Relaxed structures from a DFT study of N on O's site next to a vacancy of Ga in Ga2O3 (C2/m)

They can include metastable forms and reference structures, such as a clean host or a free molecule. Learned potentials proposed many of the starting structures, and made any amorphous part.

A periodic cell (Ga67NO101, charge +3, net moment 1 μB), relaxed in r2SCAN:
169
Lattice="-3.3555 -4.5596 -11.2827 -1.3864 -12.1589 5.6413 -10.8701 6.0794 -5.6413" pbc="T T T"
Ga -13.513 1.509 -15.299
O -13.058 -4.578 -13.511
O -13.034 -1.546 -13.511
O -13.035 1.481 -13.527
Ga -10.159 -3.046 -12.933
Ga -10.169 -0.004 -12.938
O -9.174 -1.527 -12.635
Ga -13.403 -3.057 -12.35
Ga -13.401 -0.036 -12.357
Ga -13.406 -6.091 -12.337
Ga -7.345 -4.393 -12.086
O -11.504 -6.085 -11.653
O -5.439 -4.607 -11.686
O -11.507 -3.053 -11.658
O -11.519 0.016 -11.647
O -7.484 -6.071 -11.01
O -13.572 -1.51 -10.95
O -13.568 -7.608 -10.918
O -13.57 -4.561 -10.948
O -7.458 -2.978 -10.826
Ga -5.52 -6.079 -10.261
Ga -11.675 1.53 -10.253
Ga -11.675 -10.671 -10.221
Ga -11.683 -7.614 -10.236
Ga -11.694 -4.564 -10.244
Ga -5.535 -2.987 -10.169
Ga -11.706 -1.506 -10.239
O -9.755 -7.622 -9.936
O -3.63 -6.09 -9.943
O -9.766 -4.559 -9.944
O -9.805 -1.49 -9.895
O -9.782 1.549 -9.899
Ga -8.833 -9.169 -9.552
Ga -8.806 -6.087 -9.61
Ga -8.851 -3.013 -9.566
Ga -8.796 0.02 -9.617
O -11.991 -12.214 -9.078
O -12.021 -9.134 -9.069
O -5.921 -7.59 -9.112
O -12.036 -6.092 -9.082
O -5.902 -4.559 -9.103
O -12.039 -3.041 -9.097
O -12.091 0.032 -9.089
O -12.085 3.066 -9.09
O -5.885 -1.484 -9.03
O -8.309 -6.064 -7.851
O -8.316 -12.155 -7.839
O -8.306 -9.112 -7.814
O -8.346 -3.031 -7.816
O -8.336 0.005 -7.838
Ga -5.45 -13.697 -7.288
Ga -5.441 -10.658 -7.279
Ga -11.569 -9.11 -7.288
Ga -5.438 -7.606 -7.329
Ga -11.592 -6.096 -7.3
Ga -5.452 -4.572 -7.317
Ga -11.613 -3.045 -7.314
Ga -5.428 -1.509 -7.261
Ga -11.618 0.015 -7.313
Ga -11.577 3.048 -7.319
O -4.451 -12.182 -7.005
O -10.581 -10.63 -6.991
O -4.447 -9.127 -7.047
O -10.57 -7.593 -7.002
O -4.444 -6.083 -7.048
O -10.616 -4.567 -7.017
O -4.467 -3.053 -6.965
O -10.638 -1.513 -7.033
O -10.605 1.527 -7.028
O -10.562 4.555 -7.029
Ga -2.545 -3.117 -6.773
Ga -8.659 -13.626 -6.665
Ga -8.661 -10.626 -6.665
Ga -8.653 -7.582 -6.668
Ga -8.708 -4.564 -6.684
Ga -8.75 -1.507 -6.714
Ga -8.697 1.529 -6.695
O -6.782 -13.69 -5.968
O -6.771 -10.634 -5.976
O -12.955 -9.05 -5.999
O -6.754 -7.553 -6.004
O -12.967 -6.152 -5.997
O -6.769 -4.49 -5.989
O -6.793 -1.517 -5.963
O -6.771 1.452 -5.971
O -8.829 -12.14 -5.262
O -8.806 -9.091 -5.267
O -8.802 -6.035 -5.276
O -2.685 -4.523 -5.322
O -8.912 -3.027 -5.282
O -8.912 -0.018 -5.291
O -8.806 3.002 -5.278
O -2.964 -1.522 -5.178
Ga -6.936 -12.123 -4.566
Ga -6.924 -9.08 -4.587
Ga -12.989 -7.601 -4.564
Ga -6.877 -6.027 -4.612
Ga -7.097 -2.994 -4.636
Ga -7.102 -0.037 -4.63
Ga -6.893 2.994 -4.598
O -5.017 -9.057 -4.284
O -4.957 -5.931 -4.267
O -11.189 -4.598 -4.26
O -11.221 -1.539 -4.266
N -3.943 -1.525 -4.274
O -11.186 1.528 -4.288
O -5.021 -15.196 -4.249
O -5.024 -12.132 -4.235
O -11.12 -7.596 -4.248
O -4.68 -2.639 -4.175
O -4.673 -0.411 -4.15
Ga -4.036 -13.659 -3.979
Ga -4.041 -10.589 -4.017
Ga -10.13 -9.12 -3.964
Ga -4.037 -7.521 -4
Ga -10.128 -6.075 -3.967
Ga -10.244 -3.054 -3.963
Ga -10.247 -0.016 -3.973
Ga -10.157 3.027 -3.995
Ga -3.89 -4.447 -3.937
O -7.162 -4.47 -3.456
O -7.285 -10.603 -3.422
O -7.243 -7.533 -3.448
O -7.285 -1.516 -3.439
O -7.174 1.436 -3.446
O -3.647 -13.677 -2.161
O -3.562 -10.598 -2.239
O -9.668 -9.127 -2.192
O -3.567 -7.579 -2.222
O -9.655 -6.079 -2.199
O -3.58 -4.504 -2.151
O -9.701 -3.054 -2.213
O -3.575 1.48 -2.135
Ga -6.837 -10.618 -1.652
Ga -6.818 -7.575 -1.666
Ga -6.806 -4.534 -1.655
Ga -6.817 -1.509 -1.664
O -5.837 -9.103 -1.371
O -5.823 -6.054 -1.367
O -11.963 -4.577 -1.364
O -5.768 -3.003 -1.431
O -5.765 -0.017 -1.427
O -5.852 -12.135 -1.29
Ga -3.937 -12.082 -1.127
Ga -3.935 -9.095 -1.065
Ga -10.027 -7.606 -1.043
Ga -3.928 -6.113 -1.041
Ga -10.039 -4.567 -1.044
Ga -3.995 -3.19 -0.816
O -2.062 -9.14 -0.353
O -8.139 -4.55 -0.36
O -2.099 -2.968 -0.423
O -8.137 -7.631 -0.347
O -2.067 -6.062 -0.345
O -4.081 -10.679 0.337
O -4.107 -7.622 0.357
O -10.191 -6.094 0.351
O -4.111 -4.61 0.438
Ga -2.21 -10.66 1.043
Ga -2.247 -7.63 1.069
Ga -2.208 -4.607 1.108
O -6.355 -9.268 1.399
O -6.42 -6.14 1.39
Ga -5.285 -10.752 1.722
Ga -5.44 -7.678 1.672
O -2.607 -12.195 2.206
O -2.597 -9.163 2.223
O -2.569 -6.112 2.233
Ga -2.079 -12.166 3.972
